Relaxed structures: Pm-3m ZrRu(110) on Ia-3 Gd2O3(110)

6 cells of ZrRu(110) on 1 of Gd2O3(110), with [2-2-1] along [1-1-1]; the film is strained by −4.9% and −4.9% in the plane and +4.5% along its normal. The learned potential PET-MAD placed the film on the substrate, for up to three pairs of terminations. DFT then relaxed up to 6 Å on each side of the interface, with the rest of the substrate held and the rest of the film rigid, and the same atoms of each slab alone.

The interface (40 Gd, 60 O, 30 Ru and 30 Zr atoms), relaxed in r2SCAN+rVV10:
160
Lattice="9.281 0 0 -3.0936 8.7502 0 0 0 43.2" pbc="T T F"
O 0.876 4.303 6.94
O 3.855 2.333 7.006
Gd 4.344 0.209 7.139
O 6.716 5.975 7.171
O 2.48 7.079 7.219
Gd 1.564 2.264 7.314
Gd 4.66 6.597 7.329
O 2.286 0.023 7.54
O -0.645 2.017 7.511
Gd -1.237 4.229 7.476
Gd 1.751 5.41 8.633
O 5.312 7.934 8.847
O 5.322 0.85 8.922
O 4.087 5.288 8.91
Gd -1.749 7.345 8.924
Gd 4.469 3.035 9.015
O 6.683 3.417 9.145
Gd 7.563 1.28 9.246
O 2.132 3.162 9.214
O -0.466 5.474 9.158
O 2.097 6.539 10.638
O -0.739 8.64 10.558
Gd 4.433 6.73 10.683
O -0.471 2.337 10.816
Gd 4.632 0 10.909
Gd -1.538 4.38 10.897
O 6.663 6.421 10.957
Gd 1.75 2.035 11.123
O 4.095 2.215 11.132
O 6.93 0.077 11.215
Gd -1.353 7.519 12.497
O 6.676 3.268 12.568
O 4.104 5.64 12.581
Gd 7.928 1.368 12.735
O -0.489 5.319 12.663
Gd 1.741 5.743 12.735
O 2.084 3.5 12.806
O 0.856 0.821 12.901
O 0.856 7.937 12.888
Gd 4.447 3.418 12.972
O 3.95 8.743 14.31
Gd 7.54 4.512 14.391
O -2.355 6.801 14.404
O 3.833 1.873 14.535
Gd 1.547 2.188 14.629
Gd 4.641 6.563 14.629
O -0.739 2.502 14.723
O 5.331 4.383 14.948
O 2.355 6.324 14.854
Gd 1.741 8.613 14.867
Gd 7.928 0.957 16.286
O 2.238 3.554 16.357
O -0.856 5.189 16.37
O 1.01 0.875 16.452
Gd 4.447 3.007 16.523
Gd -1.741 7.382 16.523
O 0.489 7.807 16.595
O 5.699 1.107 16.69
O 5.177 7.485 16.677
Gd 1.353 5.606 16.761
O 5.448 4.3 18.099
O 8.271 2.14 18.193
Gd 1.353 2.325 18.18
O 2.605 6.7 18.324
Gd 4.641 0 18.418
Gd -1.547 4.375 18.418
O 3.582 2.05 18.512
O -2.083 6.61 18.643
O 0.739 4.45 18.737
Gd 4.835 6.426 18.655
O 0.978 1.237 20.134
Gd 4.864 3.139 20.09
O 0.476 7.619 20.12
O 5.709 0.937 20.188
Gd 7.908 1.39 20.312
Gd 1.771 5.747 20.293
O 3.961 5.178 20.445
O 5.201 7.862 20.429
O 7.095 3.634 20.544
Gd -1.75 7.789 20.547
Gd 4.453 0.08 21.923
O 3.744 2.362 21.871
O 0.874 4.441 21.917
Gd 1.556 2.206 22.13
O 6.981 6.269 22.2
Gd 4.688 6.446 22.239
O 2.458 6.868 22.24
O -0.708 2.101 22.388
O 2.189 0.042 22.556
Gd -1.203 4.355 22.588
O 5.67 1.049 23.431
O 4.382 4.856 23.842
Gd 2.018 5.342 23.843
Gd 7.663 1.196 24.114
Gd 4.32 2.672 24.101
Gd -1.852 7.475 24.089
O 5.095 7.783 24.077
O 1.937 3.092 24.199
O -0.213 5.833 24.247
O 6.595 3.163 25.082
Zr 1.371 3.012 26.229
Zr 5.372 4.616 26.342
Zr 4.435 7.518 26.266
Zr 0.121 5.958 26.391
Zr 6.355 1.7 26.832
Ru -1.251 3.818 26.817
Ru 2.77 5.318 26.811
Ru 1.813 8.228 26.802
Zr 2.332 0.176 26.884
Ru -0.281 0.907 26.857
Ru -2.381 6.747 26.915
Ru 3.83 2.381 26.985
Zr -1.852 5.275 29.047
Zr 2.29 6.751 28.968
Ru 6.917 0.194 29.139
Zr -0.756 2.39 29.056
Ru 5.894 3.119 29.142
Zr 3.293 3.866 29.056
Ru 0.726 4.561 29.097
Ru 4.849 6.01 29.125
Ru -0.297 7.467 29.144
Zr 6.348 8.184 29.104
Zr 4.354 0.908 29.177
Ru 1.775 1.633 29.164
Zr 2.277 0.189 31.494
Ru -0.301 0.918 31.494
Zr 6.402 1.648 31.494
Ru 3.823 2.377 31.494
Zr 1.245 3.106 31.494
Ru -1.333 3.835 31.494
Zr 5.37 4.564 31.494
Ru 2.792 5.293 31.494
Zr 0.214 6.023 31.494
Ru -2.364 6.752 31.494
Zr 4.339 7.481 31.494
Ru 1.761 8.21 31.494
Ru 6.915 0.188 33.904
Zr 4.337 0.921 33.934
Ru 1.759 1.647 33.904
Zr -0.819 2.379 33.934
Ru 5.884 3.105 33.904
Zr 3.306 3.837 33.934
Ru 0.728 4.563 33.904
Zr -1.85 5.296 33.934
Ru 4.853 6.022 33.904
Zr 2.275 6.754 33.934
Ru -0.303 7.48 33.904
Zr -2.881 8.212 33.934
Ru -0.306 0.924 36.092
Ru 3.819 2.382 36.092
Ru -1.337 3.84 36.092
Ru 2.788 5.299 36.092
Ru -2.368 6.757 36.092
Ru 1.757 8.215 36.092
Zr 2.275 0.195 36.415
Zr 6.4 1.653 36.415
Zr 1.244 3.111 36.415
Zr 5.369 4.57 36.415
Zr 0.213 6.028 36.415
Zr 4.338 7.486 36.415

The strained slab of Pm-3m ZrRu(110) alone (30 Ru and 30 Zr atoms), relaxed in r2SCAN+rVV10:
60
Lattice="9.281 0 0 -3.0936 8.7502 0 0 0 23.04" pbc="T T F"
Zr 2.288 0.25 6.624
Zr 6.413 1.709 6.624
Zr 1.256 3.167 6.624
Zr 5.381 4.625 6.624
Zr 0.225 6.084 6.624
Zr 4.35 7.542 6.624
Ru -0.29 0.979 6.914
Ru 3.835 2.438 6.914
Ru -1.322 3.896 6.914
Ru 2.803 5.354 6.914
Ru -2.353 6.813 6.914
Ru 1.772 8.271 6.914
Ru 6.928 0.25 9.137
Zr 4.35 0.979 9.104
Ru 1.772 1.709 9.137
Zr -0.806 2.438 9.104
Ru 5.897 3.167 9.137
Zr 3.319 3.896 9.104
Ru 0.741 4.625 9.137
Zr -1.837 5.354 9.104
Ru 4.866 6.084 9.137
Zr 2.288 6.813 9.104
Ru -0.29 7.542 9.137
Zr -2.868 8.271 9.104
Zr 2.288 0.251 11.518
Ru -0.29 0.98 11.518
Zr 6.413 1.709 11.518
Ru 3.835 2.438 11.518
Zr 1.257 3.167 11.518
Ru -1.321 3.896 11.518
Zr 5.381 4.626 11.518
Ru 2.803 5.355 11.518
Zr 0.225 6.084 11.518
Ru -2.353 6.813 11.518
Zr 4.35 7.542 11.518
Ru 1.772 8.271 11.518
Ru 6.926 0.25 13.928
Ru 1.77 1.708 13.928
Ru 5.895 3.166 13.928
Ru 0.739 4.625 13.928
Ru 4.864 6.083 13.928
Ru -0.292 7.542 13.928
Zr 4.349 0.982 13.958
Zr -0.808 2.44 13.958
Zr 3.317 3.899 13.958
Zr -1.839 5.357 13.958
Zr 2.286 6.815 13.958
Zr -2.87 8.274 13.958
Ru -0.294 0.985 16.116
Ru 3.831 2.443 16.116
Ru -1.326 3.902 16.116
Ru 2.799 5.36 16.116
Ru -2.357 6.818 16.116
Ru 1.768 8.277 16.116
Zr 2.286 0.256 16.439
Zr 6.411 1.714 16.439
Zr 1.255 3.173 16.439
Zr 5.38 4.631 16.439
Zr 0.224 6.089 16.439
Zr 4.349 7.548 16.439

The interface (40 Gd, 60 O, 30 Ru and 30 Zr atoms), relaxed in r2SCAN+rVV10:
160
Lattice="9.281 0 0 -3.0936 8.7502 0 0 0 43.2" pbc="T T F"
O 5.227 0.868 7.049
Gd 1.771 5.185 7.121
O 5.501 8.121 7.088
O 3.972 5.198 7.167
Gd 4.447 2.975 7.316
O -0.416 5.6 7.279
Gd -1.784 7.336 7.319
O 2.098 3.131 7.393
Gd 7.387 1.198 7.471
O 6.569 3.303 7.455
O -0.764 8.646 8.648
Gd 4.451 6.703 8.668
O 2.084 6.516 8.79
O -0.491 2.303 8.941
Gd -1.507 4.33 8.905
Gd 1.518 8.736 8.969
O 6.686 6.398 9.076
Gd 1.705 2.024 9.249
O 6.862 0.111 9.314
O 4.056 2.179 9.316
O 6.68 3.291 10.712
O 4.108 5.671 10.69
Gd -1.333 7.495 10.671
O -0.475 5.331 10.801
Gd 7.919 1.392 10.878
O 2.074 3.516 10.949
Gd 1.743 5.739 10.887
O 0.865 0.794 11.05
O 0.834 7.917 11.034
Gd 4.456 3.443 11.108
O 3.95 8.743 12.398
Gd 7.54 4.512 12.48
O -2.355 6.801 12.492
O 3.833 1.873 12.623
Gd 1.547 2.188 12.717
Gd 4.641 6.563 12.717
O -0.739 2.502 12.812
O 2.355 6.324 12.942
O 5.331 4.383 13.037
Gd 1.741 8.613 12.955
Gd 7.928 0.957 14.374
O 2.238 3.554 14.446
O 1.01 0.875 14.54
O -0.856 5.189 14.459
Gd 4.447 3.007 14.612
Gd -1.741 7.382 14.612
O 0.489 7.807 14.684
O 5.699 1.107 14.778
Gd 1.353 5.606 14.849
O 5.177 7.485 14.765
O 5.448 4.3 16.187
O 8.271 2.14 16.281
Gd 1.353 2.325 16.269
O 2.605 6.7 16.412
Gd 4.641 0 16.506
Gd -1.547 4.375 16.506
O 3.582 2.05 16.601
Gd 4.835 6.426 16.744
O -2.083 6.61 16.731
O 0.739 4.45 16.826
O 1.01 1.265 18.247
Gd 4.835 3.144 18.163
O 0.489 7.643 18.235
O 5.699 0.943 18.329
Gd 7.928 1.368 18.401
Gd 1.741 5.743 18.401
O 5.177 7.875 18.473
O 7.043 3.562 18.554
O 3.95 5.196 18.567
Gd -1.741 7.794 18.638
O 0.863 4.37 19.978
Gd 4.426 0.151 20.089
O 3.894 2.444 20.138
O 6.922 6.236 20.208
Gd 1.57 2.172 20.261
Gd 4.645 6.546 20.258
O 2.364 6.9 20.399
O 8.55 1.95 20.547
Gd -1.334 4.231 20.521
O -0.889 8.731 20.556
O 4.131 5.246 22.049
Gd 1.779 5.356 21.955
O 5.295 7.968 22.011
O 5.272 0.817 22.129
O 2.166 3.181 22.246
Gd -1.784 7.338 22.222
Gd 4.494 3.024 22.31
O 6.724 3.4 22.284
O -0.453 5.511 22.364
Gd 7.472 1.227 22.461
O 2.373 0.098 23.346
Gd 4.424 6.826 23.711
O 2.235 6.399 23.949
O -0.462 2.118 23.983
Gd 1.735 2.059 24.008
Gd -1.406 4.279 24.036
Gd 1.312 8.479 24.064
O 6.457 6.082 24.18
O 6.713 0.316 24.636
O 4.029 2.097 24.738
Zr 2.473 5.846 26.11
Zr 8.732 1.537 26.156
Zr 5.699 1.538 26.28
Zr 5.789 5.866 26.32
Ru 4.157 3.801 26.542
Ru 4.094 7.96 26.582
Zr 2.67 1.506 26.727
Ru 1.027 3.651 26.701
Ru -1.998 8.179 26.715
Ru 7.239 3.67 26.769
Zr -0.47 5.905 26.77
Ru 1.048 8.05 26.856
Zr 5.693 8.088 28.835
Zr 5.679 3.688 28.892
Zr 2.607 3.756 28.901
Ru 4.162 5.883 28.906
Zr 2.635 8.055 28.91
Ru 1.064 1.508 29
Ru 4.157 1.527 28.998
Ru 7.224 1.48 28.959
Zr -0.496 3.62 28.972
Ru -2.044 5.879 29.005
Ru 1.044 5.873 29.011
Zr -0.497 8.077 29.048
Zr -0.487 1.501 31.351
Zr 2.607 1.501 31.351
Zr 5.701 1.501 31.351
Ru 1.06 3.688 31.351
Ru 4.154 3.688 31.351
Ru 7.247 3.688 31.351
Zr -0.487 5.876 31.351
Zr 2.607 5.876 31.351
Zr 5.701 5.876 31.351
Ru -2.034 8.063 31.351
Ru 1.06 8.063 31.351
Ru 4.154 8.063 31.351
Ru 1.06 1.499 33.761
Ru 4.154 1.499 33.761
Ru 7.247 1.499 33.761
Zr -0.484 3.688 33.791
Zr 2.61 3.688 33.791
Zr 5.703 3.688 33.791
Ru -2.034 5.874 33.761
Ru 1.06 5.874 33.761
Ru 4.154 5.874 33.761
Zr -0.484 8.063 33.791
Zr 2.61 8.063 33.791
Zr 5.703 8.063 33.791
Ru 1.066 3.686 35.949
Ru 4.16 3.686 35.949
Ru 7.254 3.686 35.949
Ru -2.027 8.061 35.949
Ru 1.066 8.061 35.949
Ru 4.16 8.061 35.949
Zr -0.481 1.501 36.272
Zr 2.612 1.501 36.272
Zr 5.706 1.501 36.272
Zr -0.481 5.876 36.272
Zr 2.612 5.876 36.272
Zr 5.706 5.876 36.272
